Relaxed structures from a DFT study of B substituting for Si at the metastable form of the coincidence interface of C54 TiSi2(001) with N-terminated wurtzite AlN(000-1)

They can include metastable forms and reference structures, such as a clean host or a free molecule. Learned potentials proposed many of the starting structures, and made any amorphous part.

A periodic cell (Al36BN36Si53Ti27), relaxed in r2SCAN with the first 30 atoms held:
153
Lattice="9.5153 0 0 4.7153 8.2648 0 0.8578 1.5843 25.1035" pbc="T T T"
N 3.264 2.288 20.747
N 4.846 5.055 20.742
N 11.171 5.067 20.727
N 8.016 5.071 20.821
N 9.573 7.799 20.839
N 6.41 7.801 20.876
N 6.425 2.31 20.958
N 9.617 2.317 20.951
N 12.746 7.788 20.97
Al 4.761 3.267 21.393
Al 11.278 3.281 21.377
Al 6.401 5.943 21.395
Al 12.765 5.861 21.38
Al 9.617 5.959 21.353
Al 7.999 8.756 21.404
Al 8.016 3.275 21.486
Al 11.121 8.715 21.503
Al 14.354 8.726 21.539
Si 3.304 4.128 23.579
Ti 5.778 2.685 23.942
Si 5.774 5.519 23.864
Si 10.285 5.495 23.869
Si 7.996 9.505 23.86
Ti 10.445 2.698 23.997
Si 8.1 3.957 23.974
Ti 8.064 6.863 24.004
Ti 12.829 6.898 23.989
Si 5.597 8.288 24.005
Si 10.604 8.311 23.977
Si 12.884 9.576 24.112
Si 3.605 1.786 0.911
Ti 10.806 3.173 0.861
Si 1.361 0.447 0.978
Si 6.065 0.434 1.016
Si 8.408 1.782 1.022
Ti 6.039 3.182 0.973
Si 3.699 4.573 0.969
Si 8.462 4.572 0.984
Si 5.973 5.916 1.004
Si 10.754 5.91 1.01
Ti 8.388 7.303 0.964
Ti 13.163 7.304 1.11
Si 3.704 0.459 3.095
Si 1.236 1.802 3.099
Si 6.003 1.787 3.133
Ti 3.662 3.159 3.11
Ti 8.407 3.187 3.147
Si 10.826 4.531 3.091
Si 6.063 4.568 3.137
Si 8.361 5.92 3.13
Ti 6.01 7.315 3.134
Ti 10.777 7.299 3.139
Si 8.451 0.457 3.17
Si 3.61 5.873 3.165
Si 2.42 3.822 5.235
Ti 9.589 5.207 5.246
Si 9.52 7.969 5.235
Ti 2.47 1.094 5.253
Ti 7.219 1.105 5.272
Si 4.866 2.492 5.265
Si 9.637 2.498 5.278
Si 7.177 3.858 5.281
Ti 4.824 5.226 5.284
Si 7.225 6.621 5.288
Si 11.984 6.631 5.261
Si 4.782 7.986 5.265
Ti 12.011 5.223 7.339
Si 9.6 6.626 7.328
Ti 4.865 1.055 7.399
Ti 9.65 1.1 7.42
Si 2.488 2.503 7.378
Si 7.205 2.494 7.374
Si 4.838 3.826 7.408
Si 4.827 6.689 7.393
Si 7.152 7.954 7.417
Si 11.94 7.976 7.444
Si 9.505 3.91 7.5
Ti 7.215 5.241 7.472
Si 10.711 5.786 9.34
Si 3.714 1.917 9.423
Si 8.389 1.912 9.368
Si 3.759 4.642 9.51
B 8.703 4.592 9.459
Si 5.874 6.067 9.542
Ti 10.745 3.109 9.568
Ti 6.125 3.285 9.584
Ti 8.279 7.131 9.565
Si 10.623 8.388 9.586
Ti 13.058 7.346 9.701
Si 6.031 8.575 9.72
Si 6.923 1.014 11.526
Ti 4.197 3.181 11.482
Ti 8.325 3.269 11.501
Si 7.024 5.45 11.524
Ti 9.646 5.667 11.506
Si 8.177 8.835 11.518
Si 9.355 0.826 11.569
Si 12.428 5.654 11.71
Si 11.235 3.589 11.941
N 6.447 5.931 13.316
N 11.214 8.781 13.321
N 7.997 8.723 13.367
N 14.368 8.736 13.372
N 4.822 3.221 13.487
N 12.79 5.995 13.505
N 8.064 3.21 13.576
N 9.626 6.023 13.558
N 11.169 3.232 13.705
Al 6.421 7.757 13.901
Al 3.274 2.292 14.049
Al 6.443 2.349 13.983
Al 4.869 5.047 13.976
Al 8.054 5.048 13.992
Al 9.63 7.839 13.955
Al 12.772 7.831 13.967
Al 9.59 2.277 14.094
Al 11.174 5.116 14.111
N 6.412 7.806 15.835
N 3.273 2.281 15.94
N 6.444 2.298 15.904
N 4.858 5.07 15.895
N 8.012 5.065 15.917
N 12.762 7.838 15.877
N 9.607 7.858 15.875
N 9.608 2.27 15.974
N 11.198 5.079 15.987
Al 4.868 3.218 16.449
Al 9.588 6.01 16.445
Al 8.02 3.22 16.478
Al 11.192 3.214 16.471
Al 6.438 5.985 16.458
Al 12.792 6.006 16.464
Al 7.996 8.716 16.46
Al 14.348 8.717 16.504
Al 11.183 8.754 16.492
N 9.587 6 18.344
N 4.871 3.218 18.353
N 8.024 3.218 18.407
N 11.187 3.215 18.366
N 6.434 5.994 18.354
N 12.784 6.008 18.358
N 7.99 8.712 18.357
N 11.184 8.74 18.414
N 14.34 8.725 18.421
Al 3.271 2.296 18.877
Al 4.851 5.062 18.877
Al 8.016 5.069 18.916
Al 11.182 5.07 18.85
Al 9.582 7.814 18.936
Al 6.44 2.311 18.989
Al 9.617 2.306 18.986
Al 6.415 7.807 18.97
Al 12.762 7.809 19.011

A slab (Al36BN36Si53Ti27, net moment 2 μB), relaxed in r2SCAN with the first 30 atoms held:
153
Lattice="9.5153 0 0 4.7153 8.2648 0 0 0 36.88" pbc="T T F"
N 11.171 5.067 13.536
N 3.264 2.288 13.556
N 4.846 5.055 13.551
N 8.016 5.071 13.63
N 9.573 7.799 13.648
N 6.41 7.801 13.685
N 6.425 2.31 13.767
N 9.617 2.317 13.761
N 12.746 7.788 13.779
Al 3.284 0.491 14.213
Al 4.761 3.267 14.203
Al 11.278 3.281 14.186
Al 6.401 5.943 14.205
Al 12.765 5.861 14.19
Al 9.617 5.959 14.163
Al 6.406 0.45 14.312
Al 9.639 0.461 14.348
Al 8.016 3.275 14.295
Si 3.304 4.128 16.388
Si 3.281 1.24 16.669
Si 5.774 5.519 16.674
Si 10.285 5.495 16.679
Si 0.882 0.023 16.814
Si 5.889 0.046 16.786
Ti 5.778 2.685 16.751
Ti 10.445 2.698 16.806
Si 8.1 3.957 16.783
Ti 8.064 6.863 16.813
Ti 12.829 6.898 16.798
Si 8.169 1.311 16.921
B 9.597 4.074 6.1
N 9.594 5.537 6.324
N 8.285 3.302 6.377
N 10.919 3.306 6.389
N 3.252 0.476 6.484
N 6.477 0.477 6.454
N 4.85 3.223 6.509
N 6.405 5.965 6.549
N 9.622 0.373 6.583
N 12.783 5.968 6.566
Al 3.171 2.282 6.778
Al 6.534 2.279 6.773
Al 6.464 7.75 6.843
Al 12.692 7.755 6.844
Al 9.584 7.929 6.777
Al 4.838 5.124 6.881
Al 9.602 2.137 7.041
Al 7.889 5.094 6.962
Al 11.297 5.099 6.969
N 3.24 2.346 8.741
N 6.463 2.338 8.739
N 9.586 7.771 8.734
N 6.373 7.828 8.836
N 12.768 7.835 8.838
N 9.597 2.264 8.904
N 4.838 5.028 8.858
N 8.012 5.039 8.869
N 11.169 5.049 8.877
Al 3.272 0.466 9.176
Al 6.452 0.474 9.21
Al 12.778 5.99 9.246
Al 4.856 3.215 9.274
Al 11.181 3.22 9.326
Al 6.41 5.983 9.258
Al 9.584 5.978 9.309
Al 9.612 0.436 9.39
Al 8.015 3.218 9.355
N 3.282 0.462 11.164
N 6.451 0.479 11.229
N 4.865 3.195 11.203
N 11.185 3.208 11.234
N 6.429 5.989 11.21
N 9.584 5.993 11.219
N 12.77 5.998 11.206
N 9.614 0.464 11.318
N 8.016 3.208 11.288
Al 4.843 5.059 11.642
Al 11.183 5.07 11.637
Al 3.271 2.283 11.667
Al 8.002 5.072 11.7
Al 6.425 7.807 11.729
Al 9.574 7.822 11.7
Al 6.426 2.293 11.765
Al 9.614 2.3 11.781
Al 12.74 7.802 11.76
Si 4.471 3.386 18.815
Ti 11.666 4.774 18.779
Ti 4.541 0.64 18.866
Si 2.229 2.038 18.872
Si 6.931 2.031 18.924
Si 9.268 3.377 18.928
Ti 6.906 4.779 18.889
Si 4.566 6.167 18.873
Si 9.326 6.17 18.888
Si 6.84 7.519 18.909
Si 11.615 7.515 18.916
Ti 9.311 0.637 19.024
Ti 2.162 0.654 21.036
Si 4.585 2.054 20.998
Si 2.116 3.395 20.992
Si 6.874 3.387 21.048
Ti 4.537 4.76 21.011
Ti 9.276 4.79 21.043
Si 11.703 6.132 21
Si 6.933 6.171 21.048
Si 9.229 7.529 21.022
Ti 6.937 0.631 21.051
Si 9.32 2.057 21.081
Si 4.485 7.476 21.084
Si 5.684 1.315 23.141
Ti 3.352 2.71 23.139
Si 10.516 4.086 23.143
Si 3.309 5.439 23.148
Ti 10.47 6.832 23.127
Si 0.948 1.319 23.17
Ti 8.098 2.724 23.192
Si 5.755 4.124 23.171
Si 8.056 5.454 23.186
Ti 5.708 6.83 23.203
Si 8.106 8.234 23.162
Si 12.867 8.236 23.183
Si 10.466 5.439 25.246
Si 0.97 0 25.308
Si 3.304 1.321 25.277
Si 8.078 1.344 25.345
Ti 5.737 2.698 25.274
Ti 10.498 2.708 25.296
Si 3.401 4.1 25.276
Ti 12.875 6.825 25.294
Ti 8.072 6.86 25.323
Si 10.503 8.217 25.252
Si 8.104 4.106 25.364
Si 5.691 5.457 25.391
Ti 4.476 0.563 27.352
Si 4.545 3.336 27.413
Si 9.385 3.444 27.375
Ti 11.688 4.785 27.403
Si 9.441 6.184 27.394
Si 11.719 7.535 27.366
Ti 9.274 0.71 27.491
Si 6.789 1.864 27.453
Si 2.246 2.018 27.535
Si 4.575 6.205 27.542
Si 6.731 7.675 27.483
Ti 6.964 4.789 27.564
Si 8.052 2.714 29.199
Si 8.036 6.727 29.258
Ti 10.404 7.672 29.43
Si 4.514 2.046 29.472
Ti 4.76 4.61 29.512
Ti 9.593 4.742 29.538
Si 2.323 3.426 29.643
Si 12.131 5.831 29.846

A slab (Al36N36Si54Ti27, net moment 5 μB), relaxed in r2SCAN with the first 30 atoms held:
153
Lattice="9.5153 0 0 4.7153 8.2648 0 0 0 36.88" pbc="T T F"
N 11.171 5.067 13.536
N 3.264 2.288 13.556
N 4.846 5.055 13.551
N 8.016 5.071 13.63
N 9.573 7.799 13.648
N 6.41 7.801 13.685
N 6.425 2.31 13.767
N 9.617 2.317 13.761
N 12.746 7.788 13.779
Al 3.284 0.491 14.213
Al 4.761 3.267 14.203
Al 11.278 3.281 14.186
Al 6.401 5.943 14.205
Al 12.765 5.861 14.19
Al 9.617 5.959 14.163
Al 6.406 0.45 14.312
Al 9.639 0.461 14.348
Al 8.016 3.275 14.295
Si 3.304 4.128 16.388
Si 3.281 1.24 16.669
Si 5.774 5.519 16.674
Si 10.285 5.495 16.679
Si 0.882 0.023 16.814
Si 5.889 0.046 16.786
Ti 5.778 2.685 16.751
Ti 10.445 2.698 16.806
Si 8.1 3.957 16.783
Ti 8.064 6.863 16.813
Ti 12.829 6.898 16.798
Si 8.169 1.311 16.921
N 6.452 0.465 6.496
N 11.195 3.221 6.547
N 6.423 5.977 6.535
N 3.28 0.466 6.557
N 9.62 0.463 6.557
N 4.851 3.224 6.576
N 8.023 3.22 6.557
N 9.599 5.977 6.578
N 12.767 5.978 6.564
Al 6.441 2.235 6.879
Al 3.213 2.296 6.871
Al 9.659 2.327 6.884
Al 11.225 5.016 6.869
Al 4.852 5.112 6.866
Al 7.957 5.083 6.883
Al 6.437 7.768 6.863
Al 12.697 7.799 6.858
Al 9.609 7.864 6.864
N 3.291 2.297 8.842
N 6.445 2.317 8.828
N 9.576 2.28 8.831
N 4.83 5.031 8.842
N 8.031 5.03 8.832
N 11.165 5.074 8.845
N 6.385 7.837 8.831
N 9.579 7.798 8.834
N 12.771 7.828 8.832
Al 11.185 3.217 9.218
Al 6.42 5.98 9.226
Al 3.274 0.458 9.276
Al 6.459 0.466 9.269
Al 9.612 0.466 9.349
Al 4.86 3.216 9.316
Al 8.021 3.21 9.342
Al 9.591 5.979 9.312
Al 12.766 5.989 9.25
N 3.275 0.452 11.217
N 4.868 3.209 11.234
N 11.179 3.209 11.189
N 6.433 5.986 11.19
N 9.583 5.984 11.224
N 12.77 5.995 11.204
N 6.459 0.472 11.26
N 9.615 0.471 11.295
N 8.022 3.211 11.283
Al 4.846 5.064 11.648
Al 11.182 5.057 11.629
Al 3.261 2.292 11.654
Al 8.004 5.068 11.701
Al 6.415 7.803 11.733
Al 9.577 7.812 11.707
Al 6.433 2.298 11.765
Al 9.622 2.307 11.766
Al 12.75 7.801 11.764
Si 4.469 3.387 18.814
Ti 11.665 4.773 18.78
Ti 4.54 0.638 18.87
Si 2.229 2.04 18.873
Si 6.929 2.028 18.921
Si 9.269 3.376 18.927
Ti 6.905 4.778 18.888
Si 4.563 6.164 18.871
Si 9.326 6.168 18.887
Si 6.84 7.518 18.906
Si 11.614 7.511 18.918
Ti 9.31 0.636 19.023
Ti 6.937 0.63 21.047
Ti 2.161 0.652 21.033
Si 4.573 2.058 21
Si 2.112 3.393 20.999
Si 6.881 3.382 21.04
Ti 4.535 4.76 21.012
Ti 9.28 4.787 21.042
Si 11.705 6.132 21.004
Si 6.936 6.168 21.044
Si 9.232 7.528 21.026
Si 9.322 2.056 21.078
Si 4.485 7.474 21.078
Si 5.691 1.332 23.127
Ti 10.463 6.821 23.135
Si 0.948 1.315 23.164
Ti 3.347 2.718 23.156
Ti 8.106 2.722 23.186
Si 5.759 4.109 23.157
Si 10.525 4.098 23.152
Si 3.306 5.433 23.16
Si 8.054 5.441 23.181
Ti 5.709 6.826 23.19
Si 8.097 8.233 23.154
Si 12.863 8.226 23.178
Si 10.45 8.239 25.211
Si 3.304 1.324 25.279
Si 8.071 1.331 25.327
Ti 5.715 2.701 25.274
Ti 10.479 2.7 25.283
Si 3.372 4.112 25.339
Si 5.723 5.404 25.325
Si 10.478 5.44 25.297
Ti 12.877 6.826 25.296
Ti 8.082 6.854 25.305
Si 5.693 8.255 25.292
Si 8.127 4.1 25.365
Si 11.595 7.631 27.271
Ti 4.481 0.557 27.38
Si 6.786 1.909 27.413
Si 4.519 3.295 27.45
Si 9.424 3.439 27.402
Si 9.373 6.158 27.429
Si 6.775 7.618 27.442
Ti 9.249 0.654 27.498
Si 2.172 1.937 27.464
Si 4.733 6.17 27.458
Ti 6.959 4.774 27.569
Ti 11.723 4.907 27.558
Si 8.071 2.617 29.186
Si 7.959 6.73 29.316
Si 12.968 6.991 29.298
Si 4.643 2.03 29.537
Si 2.272 3.162 29.547
Ti 4.576 4.62 29.545
Ti 10.42 7.475 29.465
Ti 9.403 4.7 29.573
Si 11.717 5.354 30.389

A slab (Al36BN36Si53Ti27, net moment 5 μB), relaxed in r2SCAN with the first 30 atoms held:
153
Lattice="9.5153 0 0 4.7153 8.2648 0 0 0 36.88" pbc="T T F"
N 11.171 5.067 13.536
N 3.264 2.288 13.556
N 4.846 5.055 13.551
N 8.016 5.071 13.63
N 9.573 7.799 13.648
N 6.41 7.801 13.685
N 6.425 2.31 13.767
N 9.617 2.317 13.761
N 12.746 7.788 13.779
Al 3.284 0.491 14.213
Al 4.761 3.267 14.203
Al 11.278 3.281 14.186
Al 6.401 5.943 14.205
Al 12.765 5.861 14.19
Al 9.617 5.959 14.163
Al 6.406 0.45 14.312
Al 9.639 0.461 14.348
Al 8.016 3.275 14.295
Si 3.304 4.128 16.388
Si 3.281 1.24 16.669
Si 5.774 5.519 16.674
Si 10.285 5.495 16.679
Si 0.882 0.023 16.814
Si 5.889 0.046 16.786
Ti 5.778 2.685 16.751
Ti 10.445 2.698 16.806
Si 8.1 3.957 16.783
Ti 8.064 6.863 16.813
Ti 12.829 6.898 16.798
Si 8.169 1.311 16.921
N 3.279 0.467 6.53
N 8.025 3.222 6.501
N 12.767 5.977 6.547
N 6.453 0.467 6.555
N 9.625 0.472 6.556
N 4.849 3.221 6.576
N 11.194 3.221 6.565
N 6.425 5.976 6.559
N 9.597 5.973 6.578
Al 3.225 2.26 6.866
Al 6.496 2.332 6.88
Al 9.592 2.357 6.86
Al 7.979 5.007 6.864
Al 11.238 5.039 6.869
Al 4.817 5.105 6.871
Al 6.461 7.808 6.862
Al 9.531 7.844 6.882
Al 12.756 7.755 6.883
N 3.281 2.315 8.842
N 6.425 2.283 8.829
N 9.604 2.274 8.834
N 4.851 5.032 8.842
N 8.02 5.063 8.835
N 11.156 5.06 8.846
N 6.374 7.818 8.831
N 9.612 7.805 8.831
N 12.752 7.849 8.829
Al 3.273 0.463 9.231
Al 12.764 5.985 9.218
Al 6.458 0.47 9.345
Al 9.615 0.472 9.348
Al 4.858 3.212 9.316
Al 8.025 3.212 9.264
Al 11.183 3.213 9.251
Al 6.425 5.982 9.271
Al 9.59 5.978 9.312
N 3.276 0.451 11.196
N 4.869 3.21 11.234
N 11.181 3.212 11.206
N 6.431 5.987 11.211
N 9.585 5.987 11.224
N 12.77 5.998 11.188
N 6.461 0.472 11.289
N 9.614 0.469 11.295
N 8.021 3.211 11.253
Al 11.184 5.06 11.629
Al 3.262 2.289 11.653
Al 4.843 5.064 11.65
Al 8.007 5.061 11.694
Al 6.417 7.807 11.733
Al 9.57 7.812 11.714
Al 6.439 2.308 11.765
Al 9.615 2.31 11.755
Al 12.756 7.797 11.775
Si 4.468 3.386 18.813
Ti 11.666 4.772 18.779
Ti 4.54 0.64 18.868
Si 2.23 2.04 18.875
Si 6.93 2.03 18.921
Si 9.268 3.377 18.928
Ti 6.904 4.778 18.888
Si 4.564 6.165 18.87
Si 9.326 6.168 18.888
Si 6.841 7.521 18.907
Si 11.614 7.513 18.916
Ti 9.311 0.638 19.023
Ti 6.936 0.631 21.046
Ti 2.159 0.653 21.038
Si 4.571 2.06 20.997
Si 2.115 3.393 21
Si 6.879 3.384 21.039
Ti 4.535 4.761 21.007
Ti 9.282 4.788 21.047
Si 11.704 6.131 21.002
Si 6.936 6.17 21.043
Si 9.229 7.529 21.024
Si 9.323 2.058 21.081
Si 4.485 7.474 21.077
Si 5.686 1.327 23.124
Ti 10.463 6.823 23.126
Si 0.942 1.319 23.175
Ti 3.349 2.713 23.157
Ti 8.099 2.721 23.186
Si 5.756 4.118 23.152
Si 10.524 4.089 23.162
Si 3.308 5.44 23.151
Si 8.055 5.445 23.181
Ti 5.711 6.833 23.19
Si 8.103 8.237 23.157
Si 12.865 8.228 23.175
Si 10.459 8.24 25.213
Si 3.314 1.324 25.3
Si 8.076 1.332 25.325
Ti 5.729 2.703 25.258
Ti 10.504 2.699 25.315
Si 3.374 4.104 25.318
Si 5.722 5.421 25.327
Si 10.465 5.451 25.28
Ti 12.867 6.833 25.296
Ti 8.079 6.854 25.308
Si 5.699 8.259 25.298
Si 8.127 4.1 25.361
Si 11.586 7.638 27.291
Ti 4.484 0.531 27.388
Si 6.815 1.918 27.404
Si 4.596 3.404 27.38
Si 9.406 3.438 27.405
Si 9.34 6.136 27.415
Ti 9.252 0.659 27.484
Ti 11.709 4.91 27.504
Si 4.705 6.198 27.464
Si 6.76 7.599 27.462
Si 2.192 1.884 27.56
Ti 6.945 4.769 27.565
Si 8.107 2.602 29.187
Si 4.133 2.074 29.341
Si 7.926 6.673 29.33
Si 12.888 6.896 29.378
Ti 4.448 4.648 29.496
Ti 10.416 7.282 29.471
Ti 9.453 4.717 29.579
Si 2.075 3.353 29.698
B 11.697 5.346 29.858

A slab (Al36BN36Si53Ti27, net moment 5 μB), relaxed in r2SCAN with the first 30 atoms held:
153
Lattice="9.5153 0 0 4.7153 8.2648 0 0 0 36.88" pbc="T T F"
N 11.171 5.067 13.536
N 3.264 2.288 13.556
N 4.846 5.055 13.551
N 8.016 5.071 13.63
N 9.573 7.799 13.648
N 6.41 7.801 13.685
N 6.425 2.31 13.767
N 9.617 2.317 13.761
N 12.746 7.788 13.779
Al 3.284 0.491 14.213
Al 4.761 3.267 14.203
Al 11.278 3.281 14.186
Al 6.401 5.943 14.205
Al 12.765 5.861 14.19
Al 9.617 5.959 14.163
Al 6.406 0.45 14.312
Al 9.639 0.461 14.348
Al 8.016 3.275 14.295
Si 3.304 4.128 16.388
Si 3.281 1.24 16.669
Si 5.774 5.519 16.674
Si 10.285 5.495 16.679
Si 0.882 0.023 16.814
Si 5.889 0.046 16.786
Ti 5.778 2.685 16.751
Ti 10.445 2.698 16.806
Si 8.1 3.957 16.783
Ti 8.064 6.863 16.813
Ti 12.829 6.898 16.798
Si 8.169 1.311 16.921
N 3.279 0.467 6.529
N 8.025 3.222 6.5
N 12.767 5.977 6.545
N 6.453 0.467 6.555
N 9.625 0.472 6.556
N 4.849 3.221 6.575
N 11.194 3.221 6.564
N 6.425 5.976 6.559
N 9.597 5.973 6.577
Al 3.225 2.26 6.865
Al 6.496 2.332 6.88
Al 9.592 2.357 6.859
Al 7.98 5.006 6.864
Al 11.238 5.039 6.868
Al 4.816 5.105 6.87
Al 6.461 7.809 6.862
Al 9.531 7.844 6.881
Al 12.756 7.755 6.882
N 3.281 2.315 8.841
N 6.425 2.283 8.828
N 9.604 2.274 8.834
N 4.851 5.032 8.841
N 8.019 5.063 8.835
N 11.156 5.059 8.845
N 6.374 7.817 8.83
N 9.612 7.805 8.83
N 12.752 7.849 8.829
Al 3.274 0.463 9.231
Al 12.764 5.986 9.218
Al 6.458 0.47 9.345
Al 9.615 0.472 9.348
Al 4.858 3.212 9.316
Al 8.025 3.212 9.264
Al 11.183 3.213 9.251
Al 6.425 5.982 9.272
Al 9.59 5.978 9.312
N 3.276 0.451 11.196
N 4.869 3.21 11.234
N 11.181 3.212 11.205
N 6.431 5.987 11.211
N 9.585 5.987 11.223
N 12.771 5.998 11.188
N 6.461 0.472 11.289
N 9.614 0.469 11.295
N 8.021 3.211 11.253
Al 11.184 5.06 11.629
Al 3.262 2.289 11.653
Al 4.843 5.064 11.65
Al 8.007 5.061 11.694
Al 6.417 7.807 11.733
Al 9.57 7.812 11.714
Al 6.439 2.308 11.765
Al 9.615 2.31 11.755
Al 12.756 7.797 11.775
Si 4.47 3.39 18.817
Ti 11.665 4.774 18.779
Ti 4.54 0.639 18.871
Si 2.23 2.041 18.874
Si 6.928 2.03 18.92
Si 9.272 3.376 18.925
Ti 6.908 4.778 18.888
Si 4.563 6.164 18.874
Si 9.328 6.171 18.887
Si 6.841 7.518 18.907
Si 11.613 7.511 18.919
Ti 9.311 0.635 19.022
Ti 2.169 0.649 21.034
Ti 6.937 0.633 21.045
Si 4.581 2.058 21.001
Si 2.116 3.395 20.997
Si 6.878 3.384 21.038
Ti 4.534 4.764 21.021
Ti 9.28 4.787 21.036
Si 11.699 6.136 21.008
Si 6.943 6.167 21.044
Si 9.238 7.523 21.035
Si 9.322 2.055 21.073
Si 4.483 7.479 21.077
Si 5.683 1.312 23.134
Ti 3.348 2.71 23.148
Si 10.525 4.104 23.146
Si 0.954 1.323 23.153
Ti 8.105 2.722 23.175
Si 5.759 4.104 23.165
Si 3.305 5.443 23.168
Si 8.059 5.437 23.185
Ti 5.707 6.824 23.175
Ti 10.468 6.824 23.161
Si 8.109 8.23 23.17
Si 12.858 8.233 23.18
Si 3.298 1.337 25.316
Si 8.077 1.326 25.287
Ti 5.772 2.681 25.279
Ti 10.494 2.709 25.275
Si 3.34 4.101 25.32
Si 5.714 5.439 25.309
Si 10.501 5.42 25.333
Ti 8.078 6.837 25.324
Ti 12.864 6.85 25.317
Si 10.453 8.233 25.271
Si 5.697 8.257 25.258
Si 8.167 4.096 25.351
Si 4.678 3.496 27.261
Ti 4.462 0.605 27.444
Ti 9.239 0.624 27.423
Si 9.335 3.313 27.447
Si 9.407 6.119 27.441
Si 6.716 7.644 27.424
Si 11.592 7.633 27.365
Si 2.093 1.909 27.455
Ti 6.955 4.875 27.499
Si 4.653 6.17 27.507
Si 6.909 1.948 27.58
Ti 11.709 4.765 27.626
B 3.549 2.611 28.663
Si 7.987 6.839 29.238
Si 12.879 6.861 29.432
Ti 4.439 4.462 29.514
Ti 9.121 4.622 29.544
Si 6.904 3.292 29.613
Ti 10.395 7.407 29.559
Si 5.05 1.757 29.738
Si 11.569 5.141 30.305

A slab (Al36BN36Si53Ti27, net moment 5 μB), relaxed in r2SCAN with the first 30 atoms held:
153
Lattice="9.5153 0 0 4.7153 8.2648 0 0 0 36.88" pbc="T T F"
N 11.171 5.067 13.536
N 3.264 2.288 13.556
N 4.846 5.055 13.551
N 8.016 5.071 13.63
N 9.573 7.799 13.648
N 6.41 7.801 13.685
N 6.425 2.31 13.767
N 9.617 2.317 13.761
N 12.746 7.788 13.779
Al 3.284 0.491 14.213
Al 4.761 3.267 14.203
Al 11.278 3.281 14.186
Al 6.401 5.943 14.205
Al 12.765 5.861 14.19
Al 9.617 5.959 14.163
Al 6.406 0.45 14.312
Al 9.639 0.461 14.348
Al 8.016 3.275 14.295
Si 3.304 4.128 16.388
Si 3.281 1.24 16.669
Si 5.774 5.519 16.674
Si 10.285 5.495 16.679
Si 0.882 0.023 16.814
Si 5.889 0.046 16.786
Ti 5.778 2.685 16.751
Ti 10.445 2.698 16.806
Si 8.1 3.957 16.783
Ti 8.064 6.863 16.813
Ti 12.829 6.898 16.798
Si 8.169 1.311 16.921
N 3.278 0.467 6.53
N 8.024 3.221 6.501
N 12.767 5.977 6.547
N 6.452 0.467 6.555
N 9.625 0.471 6.556
N 4.848 3.221 6.576
N 11.194 3.22 6.564
N 6.424 5.976 6.559
N 9.596 5.973 6.578
Al 3.225 2.26 6.866
Al 6.495 2.332 6.88
Al 9.591 2.356 6.86
Al 7.977 5.007 6.864
Al 11.237 5.04 6.869
Al 4.817 5.106 6.87
Al 6.46 7.807 6.862
Al 9.53 7.844 6.882
Al 12.756 7.754 6.883
N 3.281 2.315 8.842
N 6.426 2.283 8.829
N 9.605 2.274 8.834
N 4.851 5.032 8.842
N 8.021 5.062 8.836
N 11.157 5.059 8.846
N 6.374 7.818 8.831
N 9.612 7.804 8.831
N 12.752 7.849 8.829
Al 3.274 0.463 9.232
Al 12.765 5.985 9.218
Al 6.458 0.469 9.345
Al 9.616 0.472 9.349
Al 4.858 3.212 9.317
Al 8.026 3.212 9.265
Al 11.184 3.213 9.252
Al 6.426 5.982 9.269
Al 9.591 5.978 9.312
N 3.277 0.451 11.196
N 4.869 3.21 11.234
N 11.181 3.212 11.206
N 6.431 5.987 11.21
N 9.585 5.987 11.224
N 12.77 5.998 11.188
N 6.461 0.472 11.289
N 9.614 0.469 11.295
N 8.021 3.211 11.254
Al 4.843 5.064 11.65
Al 11.184 5.06 11.63
Al 3.262 2.289 11.653
Al 8.006 5.061 11.694
Al 6.417 7.807 11.733
Al 9.57 7.812 11.714
Al 6.439 2.308 11.765
Al 9.615 2.309 11.755
Al 12.756 7.797 11.775
Si 4.47 3.389 18.811
Ti 11.666 4.774 18.779
Ti 4.541 0.64 18.869
Si 2.229 2.04 18.874
Si 6.931 2.031 18.921
Si 9.27 3.377 18.928
Ti 6.906 4.78 18.89
Si 4.564 6.166 18.87
Si 9.326 6.17 18.887
Si 6.841 7.52 18.907
Si 11.615 7.513 18.915
Ti 9.311 0.637 19.023
Ti 6.936 0.632 21.043
Ti 2.161 0.653 21.036
Si 4.574 2.059 20.999
Si 2.115 3.394 20.997
Si 6.881 3.382 21.043
Ti 4.539 4.759 21.007
Ti 9.279 4.789 21.043
Si 11.705 6.133 20.998
Si 6.936 6.171 21.049
Si 9.229 7.529 21.026
Si 9.321 2.057 21.08
Si 4.487 7.475 21.078
Si 5.691 1.333 23.126
Si 10.523 4.093 23.147
Si 3.309 5.43 23.142
Ti 10.466 6.823 23.128
Si 0.948 1.319 23.17
Ti 3.349 2.714 23.154
Ti 8.105 2.722 23.191
Si 5.76 4.112 23.163
Si 8.056 5.442 23.189
Ti 5.708 6.828 23.197
Si 8.099 8.235 23.161
Si 12.863 8.238 23.167
Si 10.454 8.233 25.203
Si 0.988 0.003 25.304
Si 3.302 1.325 25.291
Si 8.081 1.331 25.337
Ti 5.726 2.698 25.28
Ti 10.488 2.709 25.29
Si 3.385 4.116 25.317
Si 5.704 5.41 25.343
Si 10.485 5.442 25.278
Ti 12.9 6.825 25.258
Ti 8.077 6.856 25.316
Si 8.124 4.097 25.377
Si 11.673 7.588 27.237
Ti 4.51 0.563 27.385
Si 6.791 1.897 27.436
Si 4.526 3.329 27.43
Si 9.408 3.422 27.411
Si 9.409 6.159 27.41
Ti 9.244 0.642 27.519
Si 2.189 1.96 27.486
Ti 11.703 4.844 27.51
Si 4.715 6.268 27.503
Si 6.796 7.658 27.474
Ti 6.962 4.807 27.574
B 12.729 6.644 28.84
Si 8.025 2.675 29.212
Si 8.085 6.813 29.308
Ti 10.576 7.523 29.398
Si 4.645 2.094 29.517
Ti 4.56 4.691 29.498
Si 2.261 3.221 29.578
Ti 9.457 4.723 29.563
Si 11.82 5.501 30.254
